Relaxed crystal structures

V3CP (Cmcm), relaxed in PBEsol:
{"group": "Cmcm", "cell": {"a": 3.084, "b": 9.547, "c": 7.457}, "sites": [["V", "4c", 0, 0.065, 0.25], ["V", "8f", 0, 0.3651, 0.0541], ["C", "4a", 0, 0, 0], ["P", "4c", 0, 0.7478, 0.25]]}

Ti3PbC (Cmcm), relaxed in r2SCAN:
{"group": "Cmcm", "cell": {"a": 3.197, "b": 11.755, "c": 8.496}, "sites": [["Ti", "4c", 0, 0.0297, 0.25], ["Ti", "8f", 0, 0.387, 0.0412], ["Pb", "4c", 0, 0.7425, 0.25], ["C", "4a", 0, 0, 0]]}

V3CSb (Cmcm), relaxed in r2SCAN:
{"group": "Cmcm", "cell": {"a": 3.121, "b": 11.067, "c": 7.948}, "sites": [["V", "4c", 0, 0.0292, 0.25], ["V", "8f", 0, 0.3866, 0.0493], ["C", "4a", 0, 0, 0], ["Sb", "4c", 0, 0.7387, 0.25]]}
